Relaxed surfaces of LaCu13 (Fm-3c)

Miller indices refer to the conventional cell with roughly a = 11.5 Å. A slab's termination, or an adsorbate's site, needn't be the most stable one. Unless it was free, the lattice is the bulk crystal's, which may come from another functional.

A (100) slab (52 Cu and 4 La atoms), relaxed in RPBE:
56
Lattice="8.3178 0 0 0 8.3178 0 0 0 27.4032" pbc="T T F"
La 4.159 0 8.272
Cu 0.972 0.91 8.684
Cu 5.069 3.187 8.684
Cu 3.249 5.131 8.684
Cu 7.346 7.408 8.684
Cu 6.81 1.481 9.363
Cu 2.678 2.651 9.363
Cu 5.64 5.667 9.363
Cu 1.508 6.837 9.363
Cu 0.53 2.472 10.731
Cu 6.631 3.629 10.731
Cu 1.687 4.689 10.731
Cu 7.788 5.846 10.731
Cu 0 0 10.763
Cu 2.458 0.532 10.784
Cu 4.691 1.701 10.784
Cu 4.159 4.159 10.763
Cu 3.627 6.616 10.784
Cu 5.86 7.786 10.784
Cu 6.84 1.504 12.132
Cu 2.655 2.681 12.132
Cu 5.663 5.637 12.132
Cu 1.478 6.813 12.132
Cu 0.956 0.985 12.873
Cu 5.144 3.203 12.873
Cu 3.174 5.115 12.873
Cu 7.362 7.333 12.873
La 4.159 0 13.69
La 0 4.159 13.713
Cu 7.333 0.956 14.53
Cu 3.203 3.174 14.53
Cu 5.115 5.144 14.53
Cu 0.985 7.362 14.53
Cu 1.504 1.478 15.271
Cu 5.637 2.655 15.271
Cu 2.681 5.663 15.271
Cu 6.813 6.84 15.271
Cu 0 0 16.641
Cu 7.786 2.458 16.619
Cu 1.701 3.627 16.619
Cu 4.159 4.159 16.641
Cu 6.616 4.691 16.619
Cu 0.532 5.86 16.619
Cu 5.846 0.53 16.672
Cu 3.629 1.687 16.672
Cu 4.689 6.631 16.672
Cu 2.472 7.788 16.672
Cu 1.481 1.508 18.04
Cu 5.667 2.678 18.04
Cu 2.651 5.64 18.04
Cu 6.837 6.81 18.04
Cu 7.408 0.972 18.719
Cu 3.187 3.249 18.719
Cu 5.131 5.069 18.719
Cu 0.91 7.346 18.719
La 0 4.159 19.131

A (100) slab with S added as an adsorbate (52 Cu, 4 La and 1 S atoms), relaxed in RPBE with the first 29 atoms held:
57
Lattice="8.3178 0 0 0 8.3178 0 0 0 27.4032" pbc="T T F"
La 4.159 0 7.022
Cu 0.972 0.91 7.434
Cu 5.069 3.187 7.434
Cu 3.249 5.131 7.434
Cu 7.346 7.408 7.434
Cu 6.81 1.481 8.113
Cu 2.678 2.651 8.113
Cu 5.64 5.667 8.113
Cu 1.508 6.837 8.113
Cu 0 0 9.513
Cu 2.458 0.532 9.534
Cu 4.691 1.701 9.534
Cu 0.53 2.472 9.481
Cu 6.631 3.629 9.481
Cu 4.159 4.159 9.513
Cu 1.687 4.689 9.481
Cu 7.788 5.846 9.481
Cu 3.627 6.616 9.534
Cu 5.86 7.786 9.534
Cu 6.84 1.504 10.882
Cu 2.655 2.681 10.882
Cu 5.663 5.637 10.882
Cu 1.478 6.813 10.882
Cu 0.956 0.985 11.623
Cu 5.144 3.203 11.623
Cu 3.174 5.115 11.623
Cu 7.362 7.333 11.623
La 4.159 0 12.44
La 0 4.159 12.463
Cu 7.336 0.957 13.285
Cu 3.195 3.18 13.277
Cu 5.117 5.141 13.276
Cu 0.976 7.365 13.282
Cu 1.488 1.495 14.013
Cu 5.632 2.662 14.016
Cu 2.665 5.663 14.041
Cu 6.803 6.848 14.013
Cu 5.827 0.532 15.395
Cu 3.614 1.693 15.402
Cu 7.778 2.47 15.354
Cu 1.698 3.642 15.386
Cu 4.148 4.175 15.389
Cu 6.619 4.7 15.364
Cu 0.529 5.867 15.367
Cu 4.667 6.631 15.404
Cu 2.457 7.793 15.407
Cu 0.006 8.315 15.411
Cu 6.813 6.826 16.74
Cu 1.458 1.525 16.764
Cu 5.647 2.674 16.755
Cu 2.698 5.652 16.863
Cu 7.363 0.972 17.438
Cu 3.226 3.192 17.456
Cu 5.174 5.06 17.461
Cu 0.854 7.441 17.592
La 0.016 4.191 18.012
S 1.838 5.987 18.975

A (100) slab with S added as an adsorbate (52 Cu, 4 La and 1 S atoms), relaxed in RPBE with the first 29 atoms held:
57
Lattice="8.3178 0 0 0 8.3178 0 0 0 27.4032" pbc="T T F"
La 4.159 0 7.022
Cu 0.972 0.91 7.434
Cu 5.069 3.187 7.434
Cu 3.249 5.131 7.434
Cu 7.346 7.408 7.434
Cu 6.81 1.481 8.113
Cu 2.678 2.651 8.113
Cu 5.64 5.667 8.113
Cu 1.508 6.837 8.113
Cu 0 0 9.513
Cu 2.458 0.532 9.534
Cu 4.691 1.701 9.534
Cu 0.53 2.472 9.481
Cu 6.631 3.629 9.481
Cu 4.159 4.159 9.513
Cu 1.687 4.689 9.481
Cu 7.788 5.846 9.481
Cu 3.627 6.616 9.534
Cu 5.86 7.786 9.534
Cu 6.84 1.504 10.882
Cu 2.655 2.681 10.882
Cu 5.663 5.637 10.882
Cu 1.478 6.813 10.882
Cu 0.956 0.985 11.623
Cu 5.144 3.203 11.623
Cu 3.174 5.115 11.623
Cu 7.362 7.333 11.623
La 4.159 0 12.44
La 0 4.159 12.463
Cu 7.351 0.969 13.291
Cu 3.204 3.177 13.286
Cu 5.126 5.141 13.271
Cu 0.988 7.377 13.28
Cu 1.5 1.494 14.024
Cu 5.666 2.664 14.017
Cu 2.686 5.673 14.008
Cu 6.824 6.85 14.042
Cu 0.537 5.877 15.35
Cu 0.006 0.015 15.411
Cu 5.855 0.553 15.423
Cu 3.634 1.69 15.421
Cu 1.682 3.642 15.372
Cu 4.176 4.146 15.376
Cu 6.631 4.689 15.372
Cu 4.676 6.644 15.366
Cu 2.463 7.799 15.444
Cu 7.773 2.435 15.478
Cu 2.668 5.638 16.725
Cu 1.484 1.536 16.778
Cu 5.682 2.677 16.827
Cu 6.75 6.82 16.755
Cu 3.185 3.261 17.462
Cu 5.065 5.051 17.459
Cu 1.042 7.392 17.504
Cu 7.403 0.901 17.604
La 8.287 4.382 18.006
S 7.605 7.019 18.894

A (211) slab (104 Cu and 8 La atoms), relaxed in RPBE:
112
Lattice="8.3178 0 0 0 20.3745 0 0 0 25.312" pbc="T T F"
Cu 1.128 11.616 7.931
Cu 3.212 9.05 8.005
Cu 0.441 5.385 8.374
Cu 7.888 15.558 8.374
Cu 1.501 14.002 8.705
Cu 6.562 6.361 8.818
Cu 5.594 8.837 8.828
Cu 1.76 16.511 8.803
Cu 6.872 3.874 8.899
Cu 4.113 6.829 8.899
Cu 7.435 13.161 8.878
Cu 4.2 16.941 8.938
Cu 2.683 18.962 8.883
Cu 0.948 3.033 9.049
Cu 1.02 0.469 9.231
Cu 7.337 10.655 9.166
Cu 2.632 4.823 9.334
Cu 1.714 7.261 9.344
La 4.117 1.719 9.425
La 4.138 11.865 9.356
Cu 5.717 14.928 9.353
Cu 6.599 17.374 9.398
Cu 1.446 9.761 9.519
Cu 6.854 19.892 9.529
Cu 7.764 8.194 9.995
Cu 0.521 18.343 9.994
Cu 7.355 1.891 10.216
Cu 5.025 4.845 10.171
Cu 3.248 14.975 10.158
Cu 0.955 12.176 10.297
Cu 4.715 18.954 10.384
Cu 3.603 8.799 10.486
Cu 5.613 7.244 11.004
Cu 2.697 17.409 10.994
Cu 1.501 1.992 11.238
Cu 5.834 9.764 11.161
Cu 6.802 12.227 11.155
Cu 2.519 19.936 11.194
Cu 3.202 6.382 11.309
Cu 5.1 16.54 11.31
La 8.306 5.125 11.408
La 0.001 15.296 11.445
Cu 8.275 10.178 11.471
Cu 0.03 20.328 11.477
Cu 3.187 3.841 11.581
Cu 5.082 14.015 11.578
Cu 5.839 0.406 11.739
Cu 1.466 8.161 11.722
Cu 6.816 18.328 11.731
Cu 5.68 2.996 11.819
Cu 2.437 10.611 11.798
Cu 2.631 13.177 11.857
Cu 3.637 1.402 12.478
Cu 4.671 11.57 12.459
Cu 7.319 8.149 12.626
Cu 0.99 18.318 12.616
Cu 5.149 5.452 12.696
Cu 3.16 15.621 12.686
Cu 7.796 1.994 12.834
Cu 0.512 12.2 12.853
Cu 1.521 0.4 13.493
Cu 6.79 10.593 13.455
Cu 6.596 13.159 13.514
Cu 1.68 2.99 13.573
Cu 2.657 5.442 13.582
Cu 5.625 15.609 13.59
Cu 0.923 9.755 13.734
Cu 7.346 19.93 13.731
Cu 4.189 3.442 13.835
Cu 4.116 13.592 13.841
La 4.16 8.474 13.867
La 4.147 18.645 13.904
Cu 0.941 7.231 14.002
Cu 7.361 17.388 14.003
Cu 5.66 1.404 14.074
Cu 6.678 3.835 14.118
Cu 2.643 11.543 14.157
Cu 1.675 14.007 14.151
Cu 6.856 6.361 14.318
Cu 1.454 16.527 14.308
Cu 7.762 14.972 14.826
Cu 0.557 4.816 14.928
Cu 5.114 11.594 15.015
Cu 3.197 1.505 15.096
Cu 0.867 18.926 15.141
Cu 7.407 8.795 15.154
Cu 4.68 5.427 15.318
Cu 3.605 15.576 15.317
Cu 2.695 3.879 15.783
Cu 5.605 14.009 15.793
La 8.276 1.677 15.887
Cu 2.44 6.396 15.914
Cu 1.558 8.842 15.959
La 8.297 11.905 15.956
Cu 5.873 16.509 15.968
Cu 6.791 18.947 15.978
Cu 5.179 2.926 16.081
Cu 3.178 13.115 16.146
Cu 5.107 0.363 16.263
Cu 6.842 4.808 16.429
Cu 0.041 6.83 16.374
Cu 3.276 10.609 16.434
Cu 8.272 16.941 16.413
Cu 2.713 19.896 16.413
Cu 5.919 7.26 16.509
Cu 1.435 14.933 16.484
Cu 2.403 17.409 16.494
Cu 5.66 9.768 16.607
Cu 3.729 8.212 16.938
Cu 4.6 18.385 16.938
Cu 7.371 14.72 17.307
Cu 5.287 12.154 17.381

A (211) slab with S added as an adsorbate (104 Cu, 8 La and 1 S atoms), relaxed in RPBE with the first 58 atoms held:
113
Lattice="8.3178 0 0 0 20.3745 0 0 0 25.312" pbc="T T F"
Cu 1.128 11.616 6.681
Cu 3.212 9.05 6.755
Cu 0.441 5.385 7.124
Cu 7.888 15.558 7.124
Cu 1.501 14.002 7.455
Cu 6.872 3.874 7.649
Cu 6.562 6.361 7.568
Cu 4.113 6.829 7.649
Cu 5.594 8.837 7.578
Cu 7.435 13.161 7.628
Cu 1.76 16.511 7.553
Cu 2.683 18.962 7.633
Cu 4.2 16.941 7.688
Cu 0.948 3.033 7.799
Cu 7.337 10.655 7.916
Cu 1.02 0.469 7.981
Cu 2.632 4.823 8.084
Cu 1.714 7.261 8.094
La 4.138 11.865 8.106
Cu 5.717 14.928 8.103
Cu 6.599 17.374 8.148
La 4.117 1.719 8.175
Cu 1.446 9.761 8.269
Cu 6.854 19.892 8.279
Cu 7.764 8.194 8.745
Cu 0.521 18.343 8.744
Cu 5.025 4.845 8.921
Cu 3.248 14.975 8.908
Cu 7.355 1.891 8.966
Cu 0.955 12.176 9.047
Cu 4.715 18.954 9.134
Cu 3.603 8.799 9.236
Cu 2.697 17.409 9.744
Cu 5.613 7.244 9.754
Cu 5.834 9.764 9.911
Cu 6.802 12.227 9.905
Cu 2.519 19.936 9.944
Cu 1.501 1.992 9.988
Cu 3.202 6.382 10.059
Cu 5.1 16.54 10.06
La 8.306 5.125 10.158
Cu 8.275 10.178 10.221
La 0.001 15.296 10.195
Cu 0.03 20.328 10.227
Cu 3.187 3.841 10.331
Cu 5.082 14.015 10.328
Cu 5.839 0.406 10.489
Cu 1.466 8.161 10.472
Cu 2.437 10.611 10.548
Cu 6.816 18.328 10.481
Cu 5.68 2.996 10.569
Cu 2.631 13.177 10.607
Cu 3.637 1.402 11.228
Cu 4.671 11.57 11.209
Cu 5.149 5.452 11.446
Cu 7.319 8.149 11.376
Cu 3.16 15.621 11.436
Cu 0.99 18.318 11.366
Cu 7.792 1.99 11.593
Cu 0.515 12.201 11.601
Cu 1.513 0.395 12.247
Cu 6.792 10.603 12.197
Cu 1.668 3 12.313
Cu 2.663 5.447 12.323
Cu 6.595 13.16 12.261
Cu 5.623 15.604 12.338
Cu 0.924 9.762 12.478
Cu 7.329 19.93 12.49
Cu 4.203 3.439 12.609
La 4.158 8.491 12.614
Cu 4.112 13.591 12.59
La 4.151 18.653 12.644
Cu 0.947 7.243 12.745
Cu 7.362 17.375 12.741
Cu 5.66 1.422 12.81
Cu 6.678 3.859 12.852
Cu 2.645 11.539 12.912
Cu 1.677 14.002 12.904
Cu 6.864 6.358 13.096
Cu 1.452 16.517 13.054
Cu 0.553 4.848 13.634
Cu 7.763 14.962 13.573
Cu 3.189 1.508 13.825
Cu 5.118 11.594 13.767
Cu 7.404 8.82 13.895
Cu 0.856 18.902 13.88
Cu 4.684 5.458 14.041
Cu 3.604 15.576 14.066
Cu 2.685 3.898 14.492
Cu 5.605 14.002 14.541
Cu 2.441 6.41 14.651
Cu 1.565 8.86 14.701
La 8.294 11.91 14.713
Cu 5.877 16.487 14.713
Cu 6.785 18.906 14.717
La 8.266 1.69 14.775
Cu 5.088 0.297 14.949
Cu 5.087 2.883 14.91
Cu 3.18 13.115 14.9
Cu 0.05 6.867 15.107
Cu 2.709 19.876 15.12
Cu 5.922 7.279 15.247
Cu 3.281 10.618 15.193
Cu 1.433 14.921 15.237
Cu 8.267 16.921 15.162
Cu 2.383 17.395 15.246
Cu 6.877 4.853 15.27
Cu 5.66 9.777 15.368
Cu 3.73 8.218 15.69
Cu 4.586 18.346 15.669
Cu 5.289 12.161 16.138
Cu 7.366 14.707 16.061
S 6.612 3.036 16.548

A (211) slab with S added as an adsorbate (104 Cu, 8 La and 1 S atoms), relaxed in RPBE with the first 58 atoms held:
113
Lattice="8.3178 0 0 0 20.3745 0 0 0 25.312" pbc="T T F"
Cu 1.128 11.616 6.681
Cu 3.212 9.05 6.755
Cu 0.441 5.385 7.124
Cu 7.888 15.558 7.124
Cu 1.501 14.002 7.455
Cu 6.872 3.874 7.649
Cu 6.562 6.361 7.568
Cu 4.113 6.829 7.649
Cu 5.594 8.837 7.578
Cu 7.435 13.161 7.628
Cu 1.76 16.511 7.553
Cu 2.683 18.962 7.633
Cu 4.2 16.941 7.688
Cu 0.948 3.033 7.799
Cu 7.337 10.655 7.916
Cu 1.02 0.469 7.981
Cu 2.632 4.823 8.084
Cu 1.714 7.261 8.094
La 4.138 11.865 8.106
Cu 5.717 14.928 8.103
Cu 6.599 17.374 8.148
La 4.117 1.719 8.175
Cu 1.446 9.761 8.269
Cu 6.854 19.892 8.279
Cu 7.764 8.194 8.745
Cu 0.521 18.343 8.744
Cu 5.025 4.845 8.921
Cu 3.248 14.975 8.908
Cu 7.355 1.891 8.966
Cu 0.955 12.176 9.047
Cu 4.715 18.954 9.134
Cu 3.603 8.799 9.236
Cu 2.697 17.409 9.744
Cu 5.613 7.244 9.754
Cu 5.834 9.764 9.911
Cu 6.802 12.227 9.905
Cu 2.519 19.936 9.944
Cu 1.501 1.992 9.988
Cu 3.202 6.382 10.059
Cu 5.1 16.54 10.06
La 8.306 5.125 10.158
Cu 8.275 10.178 10.221
La 0.001 15.296 10.195
Cu 0.03 20.328 10.227
Cu 3.187 3.841 10.331
Cu 5.082 14.015 10.328
Cu 5.839 0.406 10.489
Cu 1.466 8.161 10.472
Cu 2.437 10.611 10.548
Cu 6.816 18.328 10.481
Cu 5.68 2.996 10.569
Cu 2.631 13.177 10.607
Cu 3.637 1.402 11.228
Cu 4.671 11.57 11.209
Cu 5.149 5.452 11.446
Cu 7.319 8.149 11.376
Cu 3.16 15.621 11.436
Cu 0.99 18.318 11.366
Cu 7.792 1.993 11.582
Cu 0.503 12.198 11.607
Cu 1.519 0.403 12.239
Cu 6.79 10.593 12.228
Cu 1.676 2.988 12.32
Cu 2.657 5.434 12.331
Cu 6.605 13.162 12.288
Cu 5.632 15.609 12.348
Cu 0.925 9.753 12.487
Cu 7.341 19.928 12.478
Cu 4.188 3.437 12.583
La 4.153 8.464 12.615
Cu 4.113 13.603 12.592
Cu 0.94 7.215 12.745
Cu 7.365 17.392 12.747
La 4.144 18.657 12.652
Cu 5.661 1.402 12.826
Cu 6.678 3.83 12.87
Cu 2.63 11.551 12.889
Cu 1.657 14.004 12.905
Cu 6.858 6.348 13.067
Cu 1.457 16.53 13.056
Cu 7.76 14.99 13.607
Cu 0.557 4.807 13.679
Cu 3.194 1.501 13.845
Cu 5.075 11.602 13.75
Cu 7.416 8.764 13.893
Cu 0.866 18.931 13.885
Cu 4.678 5.413 14.064
Cu 3.624 15.595 14.059
Cu 2.692 3.867 14.533
Cu 5.595 14.017 14.54
La 8.278 1.675 14.641
Cu 2.439 6.378 14.664
Cu 1.554 8.815 14.699
Cu 5.893 16.514 14.729
Cu 6.792 18.958 14.725
Cu 5.173 2.92 14.832
La 8.288 11.893 14.881
Cu 3.162 13.11 14.884
Cu 5.1 0.363 15.016
Cu 0.04 6.805 15.129
Cu 6.838 4.792 15.182
Cu 5.611 9.719 15.249
Cu 3.252 10.602 15.168
Cu 1.466 14.981 15.205
Cu 8.268 16.957 15.174
Cu 2.403 17.421 15.24
Cu 2.712 19.897 15.162
Cu 5.913 7.234 15.256
Cu 3.714 8.195 15.695
Cu 4.603 18.383 15.684
Cu 7.395 14.776 16.132
Cu 5.173 12.078 16.175
S 7.003 12.839 17.186

A (210) slab (104 Cu and 8 La atoms), relaxed in RPBE with the first 56 atoms held:
112
Lattice="11.7632 0 0 -5.8816 13.1517 0 0 0 25.983" pbc="T T F"
Cu 5.882 2.469 6.697
Cu 0 13.146 6.833
Cu 5.882 13.113 6.847
Cu 0 8.279 6.873
Cu 5.882 5.033 7.046
Cu 0 10.677 7.181
Cu 0 3.961 7.409
Cu 3.762 1.226 7.569
Cu 8.001 1.226 7.569
Cu -1.324 6.254 7.613
Cu 1.324 6.254 7.613
Cu 1.359 1.847 7.829
Cu 10.404 1.847 7.829
Cu 5.882 10.986 8.14
Cu -3.772 12.563 8.095
Cu 3.772 12.563 8.095
Cu 3.769 5.932 8.243
Cu 7.994 5.932 8.243
Cu 5.882 7.447 8.194
La -2.877 9.216 8.446
La 2.877 9.216 8.446
Cu 4.503 3.409 8.526
Cu 7.26 3.409 8.526
Cu -1.381 12.212 8.699
Cu 1.381 12.212 8.699
Cu 2.119 4.048 8.827
Cu 9.645 4.048 8.827
Cu 5.882 1.284 9.013
Cu 0 7.755 9.236
Cu 0 0.266 9.328
Cu 0 5.253 9.494
Cu 5.882 5.285 9.474
Cu 0 10.262 9.622
Cu 0 2.756 9.761
Cu 5.882 9.243 9.939
Cu -2.114 6.487 10.094
Cu 2.114 6.487 10.094
Cu -4.511 11.467 10.22
Cu 4.511 11.467 10.22
Cu 4.511 7.152 10.426
Cu 7.252 7.152 10.426
Cu 3.767 4.648 10.707
Cu 7.996 4.648 10.707
La 2.941 1.315 10.796
La 8.822 1.315 10.796
Cu 5.882 3.089 10.759
Cu 0 12.693 10.833
Cu -2.114 11.134 10.885
Cu 2.114 11.134 10.885
Cu -1.371 8.63 11.165
Cu 1.371 8.63 11.165
Cu -1.371 4.315 11.372
Cu 1.371 4.315 11.372
Cu -3.767 9.295 11.498
Cu 3.767 9.295 11.498
Cu 0 6.539 11.652
Cu 5.882 13.05 11.793
Cu 5.882 5.539 11.978
Cu 0 10.518 12.116
Cu 5.882 10.527 12.092
Cu 0 2.376 12.262
Cu 5.882 8.007 12.415
Cu 5.882 1.368 12.567
Cu -3.758 11.756 12.693
Cu 3.758 11.756 12.693
Cu 4.504 3.595 12.868
Cu 7.259 3.595 12.868
Cu -1.344 12.416 13.058
Cu 1.344 12.416 13.058
Cu -2.104 9.907 13.349
Cu 2.104 9.907 13.349
Cu 0 8.352 13.412
Cu 2.114 3.249 13.532
Cu 9.649 3.249 13.532
Cu 0 4.795 13.479
La -2.938 6.578 13.462
La 2.938 6.578 13.462
Cu 1.371 0.746 13.766
Cu 10.392 0.746 13.766
Cu 4.517 9.604 13.98
Cu 7.246 9.604 13.98
Cu 3.777 1.406 14.121
Cu 7.986 1.406 14.121
Cu 5.882 11.799 14.253
Cu 5.882 5.169 14.461
Cu 5.882 2.65 14.732
Cu 0 10.774 14.662
Cu 0 2.596 14.824
Cu 5.882 7.685 14.941
Cu 5.882 0.108 15.077
Cu 0 6.627 15.259
Cu 3.745 3.892 15.422
Cu 8.019 3.892 15.422
Cu -1.327 8.789 15.516
Cu 1.327 8.789 15.516
Cu -1.327 4.51 15.638
Cu 1.327 4.51 15.638
La -2.949 11.855 15.688
La 2.949 11.855 15.688
Cu 2.125 1.952 15.926
Cu 9.638 1.952 15.926
Cu 0 0.403 15.971
Cu 5.882 10.038 16.043
Cu -3.754 8.524 16.054
Cu 3.754 8.524 16.054
Cu 4.587 6.102 16.385
Cu 7.176 6.102 16.385
Cu -2.21 6.64 16.44
Cu 2.21 6.64 16.44
Cu 4.555 1.685 16.575
Cu 7.208 1.685 16.575
Cu 5.882 3.952 16.819

A (210) slab (104 Cu and 8 La atoms), relaxed in RPBE with the first 56 atoms held:
112
Lattice="11.7632 0 0 -5.8816 13.1517 0 0 0 25.983" pbc="T T F"
Cu 5.882 3.947 6.672
Cu 4.555 1.682 6.913
Cu 7.208 1.682 6.913
Cu 4.587 6.095 7.11
Cu 7.176 6.095 7.11
Cu -2.21 6.634 7.066
Cu 2.21 6.634 7.066
Cu -3.753 8.515 7.433
Cu 3.753 8.515 7.433
Cu 5.882 10.019 7.431
Cu 0 0.413 7.504
Cu 2.124 1.957 7.559
Cu 9.639 1.957 7.559
La -2.945 11.849 7.785
La 2.945 11.849 7.785
Cu -1.327 4.509 7.864
Cu 1.327 4.509 7.864
Cu -1.328 8.786 7.985
Cu 1.328 8.786 7.985
Cu 3.745 3.888 8.075
Cu 8.019 3.888 8.075
Cu 0 6.626 8.243
Cu 5.882 0.103 8.415
Cu 5.882 7.674 8.555
Cu 0 2.598 8.672
Cu 5.882 2.643 8.757
Cu 0 10.772 8.833
Cu 5.882 5.158 9.029
Cu 5.882 11.793 9.205
Cu 3.775 1.404 9.362
Cu 7.989 1.404 9.362
Cu 4.518 9.595 9.497
Cu 7.245 9.595 9.497
Cu 1.371 0.744 9.707
Cu 10.392 0.744 9.707
Cu 2.114 3.243 9.968
Cu 9.649 3.243 9.968
Cu 0 4.802 10.02
La -2.941 6.576 10.057
La 2.941 6.576 10.057
Cu 0 8.35 10.094
Cu -2.114 9.908 10.146
Cu 2.114 9.908 10.146
Cu -1.371 12.413 10.426
Cu 1.371 12.413 10.426
Cu 4.511 3.576 10.633
Cu 7.252 3.576 10.633
Cu -3.767 11.747 10.759
Cu 3.767 11.747 10.759
Cu 5.882 1.352 10.913
Cu 5.882 8.017 11.092
Cu 0 2.35 11.246
Cu 0 10.521 11.372
Cu 5.882 10.521 11.372
Cu 5.882 5.541 11.498
Cu 5.882 13.026 11.652
Cu 0 6.522 11.824
Cu -3.764 9.297 11.977
Cu 3.764 9.297 11.977
Cu -1.381 4.302 12.113
Cu 1.381 4.302 12.113
Cu -1.364 8.617 12.298
Cu 1.364 8.617 12.298
Cu -2.108 11.147 12.606
Cu 2.108 11.147 12.606
La 2.963 1.31 12.681
La 8.8 1.31 12.681
Cu 5.882 3.091 12.747
Cu 0 12.699 12.677
Cu 3.77 4.634 12.788
Cu 7.993 4.634 12.788
Cu 4.507 7.155 13.051
Cu 7.256 7.155 13.051
Cu -4.509 11.453 13.269
Cu 4.509 11.453 13.269
Cu -2.122 6.475 13.396
Cu 2.122 6.475 13.396
Cu 5.882 9.243 13.57
Cu 0 2.748 13.722
Cu 0 10.256 13.861
Cu 0 5.243 13.985
Cu 5.882 5.287 14.013
Cu 0 0.259 14.153
Cu 0 7.746 14.237
Cu 5.882 1.284 14.489
Cu 2.119 4.041 14.659
Cu 9.644 4.041 14.659
Cu -1.38 12.208 14.798
Cu 1.38 12.208 14.798
Cu 4.504 3.408 14.971
Cu 7.26 3.408 14.971
La -2.871 9.211 15.032
La 2.871 9.211 15.032
Cu 3.77 5.929 15.245
Cu 7.993 5.929 15.245
Cu 5.882 7.441 15.293
Cu 5.882 10.988 15.352
Cu -3.772 12.56 15.389
Cu 3.772 12.56 15.389
Cu 1.359 1.841 15.652
Cu 10.404 1.841 15.652
Cu 3.761 1.223 15.925
Cu 8.002 1.223 15.925
Cu -1.323 6.247 15.868
Cu 1.323 6.247 15.868
Cu 0 3.954 16.074
Cu 0 10.672 16.306
Cu 5.882 5.033 16.444
Cu 0 8.273 16.601
Cu 5.882 13.114 16.638
Cu 0 13.142 16.665
Cu 5.882 2.467 16.801

A (210) slab with S added as an adsorbate (104 Cu, 8 La and 1 S atoms), relaxed in RPBE with the first 56 atoms held:
113
Lattice="11.7632 0 0 -5.8816 13.1517 0 0 0 25.983" pbc="T T F"
Cu 5.882 2.469 6.697
Cu 0 13.146 6.833
Cu 5.882 13.113 6.847
Cu 0 8.279 6.873
Cu 5.882 5.033 7.046
Cu 0 10.677 7.181
Cu 0 3.961 7.409
Cu 3.762 1.226 7.569
Cu 8.001 1.226 7.569
Cu -1.324 6.254 7.613
Cu 1.324 6.254 7.613
Cu 1.359 1.847 7.829
Cu 10.404 1.847 7.829
Cu 5.882 10.986 8.14
Cu -3.772 12.563 8.095
Cu 3.772 12.563 8.095
Cu 3.769 5.932 8.243
Cu 7.994 5.932 8.243
Cu 5.882 7.447 8.194
La -2.877 9.216 8.446
La 2.877 9.216 8.446
Cu 4.503 3.409 8.526
Cu 7.26 3.409 8.526
Cu -1.381 12.212 8.699
Cu 1.381 12.212 8.699
Cu 2.119 4.048 8.827
Cu 9.645 4.048 8.827
Cu 5.882 1.284 9.013
Cu 0 7.755 9.236
Cu 0 0.266 9.328
Cu 0 5.253 9.494
Cu 5.882 5.285 9.474
Cu 0 10.262 9.622
Cu 0 2.756 9.761
Cu 5.882 9.243 9.939
Cu -2.114 6.487 10.094
Cu 2.114 6.487 10.094
Cu -4.511 11.467 10.22
Cu 4.511 11.467 10.22
Cu 4.511 7.152 10.426
Cu 7.252 7.152 10.426
Cu 3.767 4.648 10.707
Cu 7.996 4.648 10.707
La 2.941 1.315 10.796
La 8.822 1.315 10.796
Cu 5.882 3.089 10.759
Cu 0 12.693 10.833
Cu -2.114 11.134 10.885
Cu 2.114 11.134 10.885
Cu -1.371 8.63 11.165
Cu 1.371 8.63 11.165
Cu -1.371 4.315 11.372
Cu 1.371 4.315 11.372
Cu -3.767 9.295 11.498
Cu 3.767 9.295 11.498
Cu 0 6.539 11.652
Cu 5.882 13.056 11.791
Cu 5.882 5.532 11.978
Cu 0 10.515 12.124
Cu 5.882 10.522 12.078
Cu 0 2.378 12.243
Cu 5.882 7.996 12.394
Cu 5.882 1.35 12.569
Cu -3.754 11.758 12.71
Cu 3.754 11.758 12.71
Cu 4.509 3.583 12.865
Cu 7.254 3.583 12.865
Cu -1.348 12.399 13.089
Cu 1.348 12.399 13.089
La -2.93 6.572 13.449
La 2.93 6.572 13.449
Cu 0 8.351 13.409
Cu -2.11 9.912 13.375
Cu 2.11 9.912 13.375
Cu 2.126 3.248 13.515
Cu 9.637 3.248 13.515
Cu 0 4.793 13.469
Cu 1.368 0.756 13.765
Cu 10.395 0.756 13.765
Cu 4.534 9.596 13.959
Cu 7.229 9.596 13.959
Cu 3.782 1.384 14.127
Cu 7.981 1.384 14.127
Cu 5.882 11.817 14.18
Cu 5.882 5.169 14.453
Cu 5.882 2.641 14.73
Cu 0 10.771 14.674
Cu 0 2.601 14.796
Cu 5.882 7.673 14.92
Cu 5.882 0.098 15.098
Cu 0 6.62 15.247
Cu 3.754 3.911 15.41
Cu 8.009 3.911 15.41
Cu -1.312 8.778 15.522
Cu 1.312 8.778 15.522
Cu -1.326 4.507 15.621
Cu 1.326 4.507 15.621
La -3.155 11.846 15.822
La 3.155 11.846 15.822
Cu 2.139 2.002 15.893
Cu 9.625 2.002 15.893
Cu 0 0.498 16.016
Cu -3.725 8.475 15.98
Cu 3.725 8.475 15.98
Cu 5.882 9.915 16.076
Cu 4.591 6.101 16.386
Cu 7.172 6.101 16.386
Cu -2.202 6.619 16.444
Cu 2.202 6.619 16.444
Cu 4.549 1.694 16.574
Cu 7.214 1.694 16.574
Cu 5.882 3.953 16.813
S 5.882 11.803 17.281
